Relaxed structures from a DFT study of H2S adsorbed on hydroxylated wurtzite ZnO(0001), with 5.6 bridging OH per nm²

They can include metastable forms and reference structures, such as a clean host or a free molecule. Learned potentials proposed many of the starting structures, and made any amorphous part.

A slab (H14O54SZn48), relaxed in r2SCAN+rVV10 with the first 54 atoms held:
117
Lattice="11.174 0 0 -5.587 9.677 0 0 0 29" pbc="T T F"
H 0.863 1.576 5
H 6.45 1.576 5
H 0.863 4.802 5
H 6.45 4.801 5
H 0.863 8.027 5
H 6.45 8.027 5
O 0.86 1.577 5.964
O 6.447 1.577 5.964
O 3.672 3.197 5.997
O 9.259 3.197 5.997
O 0.86 4.803 5.964
O 6.447 4.803 5.964
O -1.915 6.423 5.997
O 3.672 6.423 5.997
O 0.86 8.028 5.964
O 6.447 8.029 5.964
O -1.915 9.648 5.997
O 3.672 9.649 5.997
Zn 4.475 1.585 6.592
Zn 10.062 1.585 6.592
Zn 1.898 3.19 6.626
Zn 7.486 3.19 6.626
Zn -1.112 4.81 6.592
Zn 4.475 4.81 6.592
Zn -3.688 6.416 6.626
Zn 1.899 6.416 6.626
Zn -1.112 8.036 6.592
Zn 4.475 8.036 6.592
Zn -3.688 9.642 6.626
Zn 1.898 9.642 6.626
O 4.606 1.587 8.586
O 10.193 1.587 8.586
O 1.752 3.179 8.559
O 7.339 3.179 8.559
O -0.981 4.812 8.586
O 4.606 4.812 8.586
O 1.752 6.405 8.559
O 7.339 6.405 8.559
O -0.981 8.038 8.586
O 4.606 8.038 8.586
O -3.836 9.63 8.559
O 1.752 9.63 8.559
Zn 3.638 3.2 9.166
Zn 9.225 3.2 9.166
Zn -1.949 6.425 9.166
Zn 3.638 6.425 9.166
Zn -1.949 9.651 9.166
Zn 3.638 9.651 9.166
Zn 0.864 1.565 9.272
Zn 6.451 1.565 9.272
Zn 0.864 4.791 9.272
Zn 6.451 4.79 9.272
Zn 0.864 8.016 9.272
Zn 6.451 8.016 9.272
O 3.614 3.173 11.14
O 9.157 3.176 11.13
O -1.972 6.398 11.139
O 3.626 6.457 11.144
O -1.967 9.616 11.108
O 3.626 9.631 11.142
O 6.422 1.575 11.215
O 0.883 4.849 11.241
O 6.465 4.794 11.212
O 0.864 8.038 11.217
O 6.476 7.975 11.214
O 0.877 1.613 11.255
Zn 10.113 1.587 11.727
Zn -1.045 4.775 11.722
Zn 4.566 4.814 11.685
Zn 4.536 1.535 11.787
Zn -1.035 8.018 11.763
Zn 4.602 8.048 11.799
Zn -3.775 9.591 11.832
Zn 7.334 3.174 11.932
Zn 1.816 3.257 11.878
Zn 7.395 6.374 11.947
Zn 1.818 6.476 11.916
Zn 1.781 9.658 11.881
O 4.483 4.798 13.605
O 4.403 1.457 13.716
O 10.162 1.596 13.696
O -1.034 4.657 13.658
O -1.058 7.971 13.692
O 7.394 0.007 13.828
O 4.684 8.097 13.759
O -3.838 9.632 13.774
O 7.268 3.138 13.891
O 7.441 6.274 13.926
O 1.868 6.544 13.923
Zn 0.864 1.605 13.989
O 1.778 3.308 13.976
Zn 3.731 3.165 14.338
Zn 3.667 9.646 14.34
Zn 9.155 3.148 14.42
Zn 0.754 4.97 14.407
Zn -1.832 6.319 14.374
Zn 3.78 6.457 14.354
Zn 0.736 8.114 14.532
Zn 6.226 1.532 14.583
Zn 6.234 4.74 14.573
Zn 6.487 7.891 14.64
Zn -1.949 9.502 14.592
O 5.259 3.164 15.717
O -0.246 6.202 15.713
O 5.296 6.309 15.71
O -0.052 9.591 15.726
O 9.512 0.27 16.327
O 9.422 2.737 16.305
H 9.491 1.343 16.415
S -3.409 8.783 16.474
H -0.359 5.943 16.632
H 5.102 3.162 16.665
H 5.216 6.32 16.667
H -0.11 9.54 16.683
H 4.765 9.633 16.682
H 8.761 3.091 16.906
H -2.838 7.692 17.012

A slab (H14O54SZn48), relaxed in r2SCAN+rVV10 with the first 54 atoms held:
117
Lattice="11.174 0 0 -5.587 9.677 0 0 0 29" pbc="T T F"
H 0.863 1.576 5
H 6.45 1.576 5
H 0.863 4.802 5
H 6.45 4.801 5
H 0.863 8.027 5
H 6.45 8.027 5
O 0.86 1.577 5.964
O 6.447 1.577 5.964
O 3.672 3.197 5.997
O 9.259 3.197 5.997
O 0.86 4.803 5.964
O 6.447 4.803 5.964
O -1.915 6.423 5.997
O 3.672 6.423 5.997
O 0.86 8.028 5.964
O 6.447 8.029 5.964
O -1.915 9.648 5.997
O 3.672 9.649 5.997
Zn 4.475 1.585 6.592
Zn 10.062 1.585 6.592
Zn 1.898 3.19 6.626
Zn 7.486 3.19 6.626
Zn -1.112 4.81 6.592
Zn 4.475 4.81 6.592
Zn -3.688 6.416 6.626
Zn 1.899 6.416 6.626
Zn -1.112 8.036 6.592
Zn 4.475 8.036 6.592
Zn -3.688 9.642 6.626
Zn 1.898 9.642 6.626
O 4.606 1.587 8.586
O 10.193 1.587 8.586
O 1.752 3.179 8.559
O 7.339 3.179 8.559
O -0.981 4.812 8.586
O 4.606 4.812 8.586
O 1.752 6.405 8.559
O 7.339 6.405 8.559
O -0.981 8.038 8.586
O 4.606 8.038 8.586
O -3.836 9.63 8.559
O 1.752 9.63 8.559
Zn 3.638 3.2 9.166
Zn 9.225 3.2 9.166
Zn -1.949 6.425 9.166
Zn 3.638 6.425 9.166
Zn -1.949 9.651 9.166
Zn 3.638 9.651 9.166
Zn 0.864 1.565 9.272
Zn 6.451 1.565 9.272
Zn 0.864 4.791 9.272
Zn 6.451 4.79 9.272
Zn 0.864 8.016 9.272
Zn 6.451 8.016 9.272
O 3.591 3.202 11.124
O 9.178 3.229 11.143
O -1.981 6.395 11.131
O 3.577 6.444 11.132
O -1.996 9.645 11.11
O 3.59 9.673 11.142
O 0.87 1.549 11.237
O 6.474 1.55 11.217
O 0.892 4.798 11.249
O 6.45 4.814 11.22
O 0.901 8.037 11.221
O 6.471 7.99 11.225
Zn 4.561 1.579 11.666
Zn 10.128 1.611 11.711
Zn 4.541 4.829 11.686
Zn -1.019 8.026 11.658
Zn 4.556 8.052 11.688
Zn -1.011 4.818 11.78
Zn 1.786 3.165 11.92
Zn 7.338 3.186 11.892
Zn -3.791 9.597 11.902
Zn 1.775 6.434 11.965
Zn 7.399 6.393 11.961
Zn 1.785 9.633 11.99
O 4.524 1.593 13.584
O 4.475 4.857 13.617
O -1.052 8.05 13.556
O 4.55 8.111 13.622
O 10.121 1.707 13.664
O -0.969 4.808 13.74
O 1.807 3.068 13.934
O 7.285 3.197 13.867
O -3.767 9.54 13.903
O 7.434 6.363 13.957
O 1.788 6.463 13.974
O 1.817 9.656 13.995
Zn 3.734 3.199 14.3
Zn 9.174 3.276 14.278
Zn 3.702 6.501 14.322
Zn -1.858 9.643 14.297
Zn 9.316 0.044 14.351
Zn 0.754 1.456 14.411
Zn -1.821 6.469 14.426
Zn 0.869 4.768 14.52
Zn 6.237 4.823 14.534
Zn 6.304 7.974 14.53
Zn 6.249 1.584 14.561
Zn 0.613 8.056 14.646
O 5.237 0.089 15.679
O 10.914 0.144 15.689
O 5.302 3.253 15.699
O 5.299 6.497 15.676
O -0.582 6.903 15.918
H -0.153 6.114 16.307
O 0.541 4.408 16.382
H 10.818 0.315 16.63
H 5.101 3.225 16.639
H 5.203 6.56 16.63
H -0.463 9.509 16.598
S 9.081 3.387 16.759
H 7.743 3.593 16.778
H 1.329 4.259 16.91
H -1.776 4.691 16.855

A slab (H14O54SZn48), relaxed in r2SCAN+rVV10 with the first 54 atoms held:
117
Lattice="11.174 0 0 -5.587 9.677 0 0 0 29" pbc="T T F"
H 0.863 1.576 5
H 6.45 1.576 5
H 0.863 4.802 5
H 6.45 4.801 5
H 0.863 8.027 5
H 6.45 8.027 5
O 0.86 1.577 5.964
O 6.447 1.577 5.964
O 3.672 3.197 5.997
O 9.259 3.197 5.997
O 0.86 4.803 5.964
O 6.447 4.803 5.964
O -1.915 6.423 5.997
O 3.672 6.423 5.997
O 0.86 8.028 5.964
O 6.447 8.029 5.964
O -1.915 9.648 5.997
O 3.672 9.649 5.997
Zn 4.475 1.585 6.592
Zn 10.062 1.585 6.592
Zn 1.898 3.19 6.626
Zn 7.486 3.19 6.626
Zn -1.112 4.81 6.592
Zn 4.475 4.81 6.592
Zn -3.688 6.416 6.626
Zn 1.899 6.416 6.626
Zn -1.112 8.036 6.592
Zn 4.475 8.036 6.592
Zn -3.688 9.642 6.626
Zn 1.898 9.642 6.626
O 4.606 1.587 8.586
O 10.193 1.587 8.586
O 1.752 3.179 8.559
O 7.339 3.179 8.559
O -0.981 4.812 8.586
O 4.606 4.812 8.586
O 1.752 6.405 8.559
O 7.339 6.405 8.559
O -0.981 8.038 8.586
O 4.606 8.038 8.586
O -3.836 9.63 8.559
O 1.752 9.63 8.559
Zn 3.638 3.2 9.166
Zn 9.225 3.2 9.166
Zn -1.949 6.425 9.166
Zn 3.638 6.425 9.166
Zn -1.949 9.651 9.166
Zn 3.638 9.651 9.166
Zn 0.864 1.565 9.272
Zn 6.451 1.565 9.272
Zn 0.864 4.791 9.272
Zn 6.451 4.79 9.272
Zn 0.864 8.016 9.272
Zn 6.451 8.016 9.272
O 3.598 0.014 11.13
O 3.633 3.168 11.14
O 9.198 3.212 11.139
O -2.012 6.427 11.132
O 3.602 6.439 11.138
O 3.585 9.658 11.118
O 0.846 1.568 11.217
O 6.495 1.59 11.226
O 0.891 4.76 11.241
O 6.478 4.819 11.221
O 0.88 7.982 11.222
O 6.433 8.01 11.227
Zn -1.044 8.051 11.642
Zn 10.116 1.576 11.749
Zn -1.032 4.828 11.707
Zn 4.569 4.814 11.677
Zn 4.613 1.577 11.775
Zn 4.533 8.071 11.768
Zn 1.82 3.128 11.901
Zn 7.385 3.215 11.935
Zn 1.802 6.375 11.91
Zn -3.826 9.626 11.882
Zn 1.784 9.625 11.916
Zn 7.357 6.427 11.972
O 4.526 4.836 13.598
O -1.072 8.114 13.566
O 4.7 1.558 13.739
O 10.069 1.609 13.681
O -1.011 4.912 13.658
O 4.432 8.142 13.699
O -3.827 9.627 13.841
O 1.887 3.053 13.906
O 7.426 3.318 13.922
O 1.697 9.531 13.86
O 1.791 6.284 13.963
O 7.375 6.472 13.973
Zn 3.632 0.028 14.24
Zn 3.793 3.191 14.344
Zn -1.848 3.271 14.347
Zn -1.887 6.517 14.328
Zn 3.726 6.451 14.321
Zn 0.724 7.914 14.318
Zn 0.791 4.628 14.382
Zn 0.684 1.519 14.545
Zn 9.195 0.066 14.576
Zn 6.495 1.682 14.615
Zn 6.257 4.869 14.59
Zn 6.227 8.079 14.594
O 11.067 0.014 15.739
O -0.215 3.348 15.683
O 5.276 3.322 15.729
O 5.268 6.46 15.706
O -0.537 7.102 15.841
H -1.093 8.528 16.277
O -1.477 9.466 16.268
H 4.833 0.37 16.546
S 7.724 0.871 16.503
H -0.251 3.361 16.643
H -0.24 6.524 16.551
H 10.968 0.053 16.694
H 5.175 3.383 16.682
H 5.141 6.483 16.658
H 8.242 2.005 17.011

A slab (H14O54SZn48), relaxed in r2SCAN+rVV10 with the first 54 atoms held:
117
Lattice="11.174 0 0 -5.587 9.677 0 0 0 29" pbc="T T F"
H 0.863 1.576 5
H 6.45 1.576 5
H 0.863 4.802 5
H 6.45 4.801 5
H 0.863 8.027 5
H 6.45 8.027 5
O 0.86 1.577 5.964
O 6.447 1.577 5.964
O 3.672 3.197 5.997
O 9.259 3.197 5.997
O 0.86 4.803 5.964
O 6.447 4.803 5.964
O -1.915 6.423 5.997
O 3.672 6.423 5.997
O 0.86 8.028 5.964
O 6.447 8.029 5.964
O -1.915 9.648 5.997
O 3.672 9.649 5.997
Zn 4.475 1.585 6.592
Zn 10.062 1.585 6.592
Zn 1.898 3.19 6.626
Zn 7.486 3.19 6.626
Zn -1.112 4.81 6.592
Zn 4.475 4.81 6.592
Zn -3.688 6.416 6.626
Zn 1.899 6.416 6.626
Zn -1.112 8.036 6.592
Zn 4.475 8.036 6.592
Zn -3.688 9.642 6.626
Zn 1.898 9.642 6.626
O 4.606 1.587 8.586
O 10.193 1.587 8.586
O 1.752 3.179 8.559
O 7.339 3.179 8.559
O -0.981 4.812 8.586
O 4.606 4.812 8.586
O 1.752 6.405 8.559
O 7.339 6.405 8.559
O -0.981 8.038 8.586
O 4.606 8.038 8.586
O -3.836 9.63 8.559
O 1.752 9.63 8.559
Zn 3.638 3.2 9.166
Zn 9.225 3.2 9.166
Zn -1.949 6.425 9.166
Zn 3.638 6.425 9.166
Zn -1.949 9.651 9.166
Zn 3.638 9.651 9.166
Zn 0.864 1.565 9.272
Zn 6.451 1.565 9.272
Zn 0.864 4.791 9.272
Zn 6.451 4.79 9.272
Zn 0.864 8.016 9.272
Zn 6.451 8.016 9.272
O 3.584 3.207 11.118
O 9.184 3.24 11.13
O -1.955 6.393 11.14
O 3.61 6.438 11.138
O -1.986 9.664 11.137
O 3.574 9.652 11.132
O 0.879 1.531 11.222
O 6.431 1.559 11.226
O 0.907 4.816 11.226
O 6.432 4.793 11.217
O 0.89 8.044 11.221
O 6.477 7.986 11.242
Zn 10.129 1.6 11.642
Zn 4.528 4.802 11.748
Zn -1.019 8.04 11.677
Zn 4.554 8.054 11.706
Zn 4.532 1.62 11.768
Zn -0.975 4.803 11.776
Zn 1.783 3.174 11.917
Zn 7.347 3.174 11.882
Zn 1.797 6.441 11.935
Zn 7.406 6.354 11.9
Zn -3.787 9.601 11.91
Zn 1.769 9.652 11.971
O 10.101 1.661 13.565
O -1.063 8.061 13.598
O 4.43 1.69 13.699
O -0.89 4.783 13.74
O 4.481 4.834 13.68
O 4.574 8.136 13.658
O 7.346 3.175 13.841
O 1.696 3.08 13.861
O 7.472 6.278 13.906
O 1.837 6.544 13.923
O 7.374 0.021 13.971
O -3.798 9.509 13.964
Zn 9.218 3.252 14.24
Zn 3.725 0 14.32
Zn 9.286 0.064 14.327
Zn 0.722 1.463 14.317
Zn -1.797 6.416 14.343
Zn 3.737 6.495 14.347
Zn 6.376 7.853 14.382
Zn 6.269 4.744 14.544
Zn 6.226 1.627 14.593
Zn 3.606 3.292 14.576
Zn 0.904 4.909 14.618
Zn 0.668 8.095 14.588
O 5.268 0.007 15.705
O 5.478 3.239 15.738
O -0.313 6.546 15.728
O 5.369 6.573 15.683
O 10.633 0.648 15.842
H -1.097 2.071 16.277
O -1.482 3.01 16.269
H 10.929 0.068 16.55
S 2.132 4.099 16.505
H -0.763 3.591 16.552
H 5.331 6.584 16.643
H 5.143 0.029 16.657
H 5.38 3.278 16.692
H -0.412 6.606 16.682
H 2.638 5.233 17.02

A slab (H14O54SZn48), relaxed in r2SCAN+rVV10 with the first 54 atoms held:
117
Lattice="11.174 0 0 -5.587 9.677 0 0 0 29" pbc="T T F"
H 0.863 1.576 5
H 6.45 1.576 5
H 0.863 4.802 5
H 6.45 4.801 5
H 0.863 8.027 5
H 6.45 8.027 5
O 0.86 1.577 5.964
O 6.447 1.577 5.964
O 3.672 3.197 5.997
O 9.259 3.197 5.997
O 0.86 4.803 5.964
O 6.447 4.803 5.964
O -1.915 6.423 5.997
O 3.672 6.423 5.997
O 0.86 8.028 5.964
O 6.447 8.029 5.964
O -1.915 9.648 5.997
O 3.672 9.649 5.997
Zn 4.475 1.585 6.592
Zn 10.062 1.585 6.592
Zn 1.898 3.19 6.626
Zn 7.486 3.19 6.626
Zn -1.112 4.81 6.592
Zn 4.475 4.81 6.592
Zn -3.688 6.416 6.626
Zn 1.899 6.416 6.626
Zn -1.112 8.036 6.592
Zn 4.475 8.036 6.592
Zn -3.688 9.642 6.626
Zn 1.898 9.642 6.626
O 4.606 1.587 8.586
O 10.193 1.587 8.586
O 1.752 3.179 8.559
O 7.339 3.179 8.559
O -0.981 4.812 8.586
O 4.606 4.812 8.586
O 1.752 6.405 8.559
O 7.339 6.405 8.559
O -0.981 8.038 8.586
O 4.606 8.038 8.586
O -3.836 9.63 8.559
O 1.752 9.63 8.559
Zn 3.638 3.2 9.166
Zn 9.225 3.2 9.166
Zn -1.949 6.425 9.166
Zn 3.638 6.425 9.166
Zn -1.949 9.651 9.166
Zn 3.638 9.651 9.166
Zn 0.864 1.565 9.272
Zn 6.451 1.565 9.272
Zn 0.864 4.791 9.272
Zn 6.451 4.79 9.272
Zn 0.864 8.016 9.272
Zn 6.451 8.016 9.272
O 9.175 0.032 11.147
O 3.611 3.228 11.146
O 9.209 3.169 11.134
O -1.985 6.387 11.12
O 3.643 6.433 11.132
O -2.004 9.608 11.143
O 6.407 1.531 11.192
O 0.908 4.824 11.223
O 6.463 4.786 11.208
O 0.842 8.022 11.219
O 6.48 8.02 11.225
O 0.877 1.586 11.267
Zn 4.516 1.57 11.704
Zn -1.012 4.795 11.7
Zn 4.56 8.083 11.662
Zn 10.157 1.6 11.844
Zn 7.353 3.136 11.813
Zn 4.584 4.824 11.781
Zn -1.056 7.99 11.773
Zn 1.803 3.213 11.931
Zn 7.387 6.384 11.908
Zn 1.824 6.456 11.882
Zn -3.806 9.633 11.942
Zn 1.752 9.631 11.913
O 4.396 1.556 13.63
O -0.94 4.716 13.626
O 4.564 8.208 13.587
O 7.308 2.981 13.741
O 4.649 4.889 13.738
O -1.147 7.881 13.708
O 10.176 1.656 13.847
O 1.836 3.305 13.95
O 7.363 6.341 13.876
O 1.925 6.539 13.858
O 1.696 9.608 13.883
O -3.837 9.598 13.974
Zn 9.163 0.044 14.315
Zn 9.151 3.252 14.324
Zn 3.818 6.543 14.317
Zn -1.904 9.564 14.349
Zn 3.767 3.251 14.364
Zn 0.848 4.971 14.361
Zn 6.343 7.924 14.361
Zn 6.183 1.505 14.522
Zn 6.505 4.618 14.547
Zn -1.898 6.209 14.522
Zn 0.872 1.637 14.567
Zn 0.653 8.009 14.574
O 5.355 3.17 15.69
O 8.386 4.604 15.691
O -0.054 6.308 15.692
O -0.337 9.604 15.691
O 5.09 7.131 15.861
H 4.358 8.537 16.337
O 3.908 9.432 16.319
H 5.393 6.525 16.543
H 10.185 0.392 16.621
H 5.241 3.088 16.641
H 8.481 4.483 16.64
H -0.015 6.246 16.65
H -0.448 9.639 16.645
S 0.841 1.69 16.863
H 0.204 2.872 16.937

A slab (H14O54SZn48), relaxed in r2SCAN+rVV10 with the first 54 atoms held:
117
Lattice="11.174 0 0 -5.587 9.677 0 0 0 29" pbc="T T F"
H 0.863 1.576 5
H 6.45 1.576 5
H 0.863 4.802 5
H 6.45 4.801 5
H 0.863 8.027 5
H 6.45 8.027 5
O 0.86 1.577 5.964
O 6.447 1.577 5.964
O 3.672 3.197 5.997
O 9.259 3.197 5.997
O 0.86 4.803 5.964
O 6.447 4.803 5.964
O -1.915 6.423 5.997
O 3.672 6.423 5.997
O 0.86 8.028 5.964
O 6.447 8.029 5.964
O -1.915 9.648 5.997
O 3.672 9.649 5.997
Zn 4.475 1.585 6.592
Zn 10.062 1.585 6.592
Zn 1.898 3.19 6.626
Zn 7.486 3.19 6.626
Zn -1.112 4.81 6.592
Zn 4.475 4.81 6.592
Zn -3.688 6.416 6.626
Zn 1.899 6.416 6.626
Zn -1.112 8.036 6.592
Zn 4.475 8.036 6.592
Zn -3.688 9.642 6.626
Zn 1.898 9.642 6.626
O 4.606 1.587 8.586
O 10.193 1.587 8.586
O 1.752 3.179 8.559
O 7.339 3.179 8.559
O -0.981 4.812 8.586
O 4.606 4.812 8.586
O 1.752 6.405 8.559
O 7.339 6.405 8.559
O -0.981 8.038 8.586
O 4.606 8.038 8.586
O -3.836 9.63 8.559
O 1.752 9.63 8.559
Zn 3.638 3.2 9.166
Zn 9.225 3.2 9.166
Zn -1.949 6.425 9.166
Zn 3.638 6.425 9.166
Zn -1.949 9.651 9.166
Zn 3.638 9.651 9.166
Zn 0.864 1.565 9.272
Zn 6.451 1.565 9.272
Zn 0.864 4.791 9.272
Zn 6.451 4.79 9.272
Zn 0.864 8.016 9.272
Zn 6.451 8.016 9.272
O 3.611 3.234 11.125
O 9.235 3.186 11.128
O 3.609 6.428 11.112
O -1.979 9.663 11.147
O 3.582 9.651 11.141
O 6.402 1.579 11.205
O 0.886 4.841 11.216
O 6.474 4.789 11.221
O -1.966 6.37 11.151
O 0.85 8.045 11.197
O 6.471 7.977 11.246
O 0.886 1.556 11.274
Zn -1.038 8.017 11.705
Zn 4.538 8.025 11.732
Zn 4.522 1.629 11.79
Zn 10.123 1.569 11.751
Zn 7.399 3.151 11.841
Zn -0.99 4.775 11.81
Zn 4.564 4.838 11.752
Zn 1.811 3.249 11.879
Zn 7.407 6.361 11.938
Zn 1.804 6.468 11.907
Zn -3.781 9.576 11.886
Zn 1.734 9.655 11.893
O -1.139 8.012 13.63
O 10.165 1.519 13.733
O 4.379 1.717 13.727
O 4.626 4.924 13.675
O 4.523 8.065 13.656
O 7.45 3.07 13.776
O -0.91 4.679 13.755
O 1.819 6.63 13.835
O 7.247 0.033 13.851
O 1.755 3.229 13.863
Zn 0.868 1.571 14.03
O 7.448 6.286 13.982
O -3.826 9.533 13.978
Zn 3.541 9.624 14.264
Zn -1.872 9.666 14.337
Zn 6.42 4.619 14.37
Zn -1.781 6.321 14.372
Zn 6.317 7.862 14.421
Zn 9.278 3.146 14.498
Zn 6.217 1.613 14.556
Zn 3.673 3.41 14.553
Zn 0.945 4.997 14.588
Zn 3.693 6.436 14.554
Zn 0.646 8.095 14.55
O 5.556 3.268 15.703
O 2.741 4.882 15.735
O -0.219 6.432 15.707
O -0.323 9.655 15.692
O 5.189 7.216 15.98
O 3.669 9.343 16.287
H 4.339 8.614 16.418
H -0.409 9.626 16.648
H 9.529 0.502 16.713
H 5.687 3.292 16.655
H 2.792 4.906 16.694
H -0.339 6.386 16.66
H 5.554 6.655 16.671
S 9.336 2.912 16.78
H -0.565 3.321 16.925

A slab (H14O54SZn48), relaxed in r2SCAN+rVV10 with the first 54 atoms held:
117
Lattice="11.174 0 0 -5.587 9.677 0 0 0 29" pbc="T T F"
H 0.863 1.576 5
H 6.45 1.576 5
H 0.863 4.802 5
H 6.45 4.801 5
H 0.863 8.027 5
H 6.45 8.027 5
O 0.86 1.577 5.964
O 6.447 1.577 5.964
O 3.672 3.197 5.997
O 9.259 3.197 5.997
O 0.86 4.803 5.964
O 6.447 4.803 5.964
O -1.915 6.423 5.997
O 3.672 6.423 5.997
O 0.86 8.028 5.964
O 6.447 8.029 5.964
O -1.915 9.648 5.997
O 3.672 9.649 5.997
Zn 4.475 1.585 6.592
Zn 10.062 1.585 6.592
Zn 1.898 3.19 6.626
Zn 7.486 3.19 6.626
Zn -1.112 4.81 6.592
Zn 4.475 4.81 6.592
Zn -3.688 6.416 6.626
Zn 1.899 6.416 6.626
Zn -1.112 8.036 6.592
Zn 4.475 8.036 6.592
Zn -3.688 9.642 6.626
Zn 1.898 9.642 6.626
O 4.606 1.587 8.586
O 10.193 1.587 8.586
O 1.752 3.179 8.559
O 7.339 3.179 8.559
O -0.981 4.812 8.586
O 4.606 4.812 8.586
O 1.752 6.405 8.559
O 7.339 6.405 8.559
O -0.981 8.038 8.586
O 4.606 8.038 8.586
O -3.836 9.63 8.559
O 1.752 9.63 8.559
Zn 3.638 3.2 9.166
Zn 9.225 3.2 9.166
Zn -1.949 6.425 9.166
Zn 3.638 6.425 9.166
Zn -1.949 9.651 9.166
Zn 3.638 9.651 9.166
Zn 0.864 1.565 9.272
Zn 6.451 1.565 9.272
Zn 0.864 4.791 9.272
Zn 6.451 4.79 9.272
Zn 0.864 8.016 9.272
Zn 6.451 8.016 9.272
O 9.177 0.032 11.148
O 3.613 3.227 11.147
O 9.211 3.169 11.135
O -1.982 6.386 11.12
O 3.645 6.433 11.132
O -2.001 9.607 11.144
O 6.409 1.53 11.192
O 0.91 4.823 11.223
O 6.465 4.786 11.208
O 0.844 8.021 11.219
O 6.482 8.02 11.225
O 0.878 1.586 11.267
Zn 4.518 1.57 11.704
Zn -1.009 4.794 11.7
Zn 4.562 8.083 11.663
Zn 10.159 1.601 11.847
Zn 7.355 3.135 11.812
Zn 4.585 4.824 11.78
Zn -1.053 7.988 11.773
Zn 1.804 3.212 11.933
Zn 7.39 6.383 11.908
Zn 1.826 6.454 11.884
Zn -3.804 9.633 11.94
Zn 1.754 9.63 11.913
O 4.4 1.555 13.631
O -0.935 4.714 13.625
O 4.568 8.209 13.587
O 7.309 2.98 13.739
O 4.652 4.888 13.737
O -1.141 7.878 13.709
O 10.179 1.657 13.851
O 1.839 3.3 13.95
O 7.367 6.341 13.876
O 1.93 6.536 13.858
O 1.698 9.607 13.883
O -3.831 9.598 13.973
Zn 9.165 0.043 14.315
Zn 9.152 3.254 14.322
Zn 3.822 6.543 14.316
Zn -1.897 9.561 14.344
Zn 3.768 3.252 14.362
Zn 0.852 4.967 14.369
Zn 6.348 7.924 14.36
Zn 6.187 1.504 14.521
Zn 6.508 4.617 14.548
Zn -1.893 6.206 14.523
Zn 0.875 1.631 14.573
Zn 0.659 8.005 14.575
O 5.357 3.17 15.69
O 8.385 4.604 15.689
O -0.046 6.307 15.691
O -0.333 9.603 15.693
O 5.098 7.131 15.86
H 4.359 8.535 16.337
O 3.901 9.426 16.32
H 5.402 6.52 16.538
H 10.173 0.393 16.623
H 5.25 3.096 16.642
H 8.499 4.475 16.635
H 0 6.217 16.647
H -0.425 9.629 16.649
S 0.766 1.759 16.864
H 1.58 0.715 17.093

A slab (H14O54SZn48), relaxed in r2SCAN+rVV10 with the first 54 atoms held:
117
Lattice="11.174 0 0 -5.587 9.677 0 0 0 29" pbc="T T F"
H 0.863 1.576 5
H 6.45 1.576 5
H 0.863 4.802 5
H 6.45 4.801 5
H 0.863 8.027 5
H 6.45 8.027 5
O 0.86 1.577 5.964
O 6.447 1.577 5.964
O 3.672 3.197 5.997
O 9.259 3.197 5.997
O 0.86 4.803 5.964
O 6.447 4.803 5.964
O -1.915 6.423 5.997
O 3.672 6.423 5.997
O 0.86 8.028 5.964
O 6.447 8.029 5.964
O -1.915 9.648 5.997
O 3.672 9.649 5.997
Zn 4.475 1.585 6.592
Zn 10.062 1.585 6.592
Zn 1.898 3.19 6.626
Zn 7.486 3.19 6.626
Zn -1.112 4.81 6.592
Zn 4.475 4.81 6.592
Zn -3.688 6.416 6.626
Zn 1.899 6.416 6.626
Zn -1.112 8.036 6.592
Zn 4.475 8.036 6.592
Zn -3.688 9.642 6.626
Zn 1.898 9.642 6.626
O 4.606 1.587 8.586
O 10.193 1.587 8.586
O 1.752 3.179 8.559
O 7.339 3.179 8.559
O -0.981 4.812 8.586
O 4.606 4.812 8.586
O 1.752 6.405 8.559
O 7.339 6.405 8.559
O -0.981 8.038 8.586
O 4.606 8.038 8.586
O -3.836 9.63 8.559
O 1.752 9.63 8.559
Zn 3.638 3.2 9.166
Zn 9.225 3.2 9.166
Zn -1.949 6.425 9.166
Zn 3.638 6.425 9.166
Zn -1.949 9.651 9.166
Zn 3.638 9.651 9.166
Zn 0.864 1.565 9.272
Zn 6.451 1.565 9.272
Zn 0.864 4.791 9.272
Zn 6.451 4.79 9.272
Zn 0.864 8.016 9.272
Zn 6.451 8.016 9.272
O 9.162 3.163 11.131
O -1.939 6.392 11.11
O 3.62 6.433 11.127
O 3.597 9.599 11.139
O -2.023 9.655 11.146
O 6.449 1.599 11.224
O 3.612 3.237 11.151
O 0.885 4.801 11.224
O 6.446 4.771 11.217
O 6.472 8.037 11.235
O 0.85 8.067 11.199
O 0.904 1.586 11.253
Zn 4.543 1.594 11.707
Zn 10.142 1.552 11.662
Zn -1.03 4.761 11.699
Zn -1.046 8.038 11.702
Zn 4.565 4.847 11.803
Zn 7.397 6.383 11.823
Zn 1.791 6.462 11.838
Zn 4.575 8.009 11.792
Zn 1.812 3.213 11.931
Zn 1.765 9.664 11.906
Zn 7.36 3.192 11.983
Zn -3.816 9.631 11.986
O 10.153 1.454 13.589
O 4.459 1.608 13.639
O -1.003 4.646 13.638
O -1.1 8.018 13.629
O 4.541 4.944 13.747
O 7.519 6.311 13.743
O 4.627 7.98 13.749
O 1.734 6.545 13.781
O 7.327 0.012 13.884
O 7.395 3.17 13.979
O 1.812 3.279 13.992
O -3.857 9.628 14.071
Zn 9.303 3.056 14.349
Zn -1.816 6.322 14.283
Zn -1.894 9.64 14.347
Zn 3.629 9.557 14.254
Zn 0.735 1.663 14.416
Zn 3.759 3.276 14.379
Zn 0.781 4.949 14.362
Zn 3.586 6.475 14.529
Zn 6.448 7.815 14.496
Zn 0.671 8.09 14.529
Zn 6.231 1.595 14.585
Zn 6.353 4.835 14.663
O 5.304 3.186 15.723
O -0.272 6.267 15.664
O -0.294 9.62 15.685
O -0.551 2.53 15.879
O 6.309 6.43 15.938
O 9.897 0.068 16.175
H 10.062 1.019 16.413
H -0.25 3.176 16.525
H -0.462 6.196 16.604
H 5.645 6.463 16.633
H -0.375 9.588 16.642
H 5.171 3.234 16.674
H 1.822 6.627 16.693
S 3.15 6.825 16.765
H 3.831 9.224 16.839
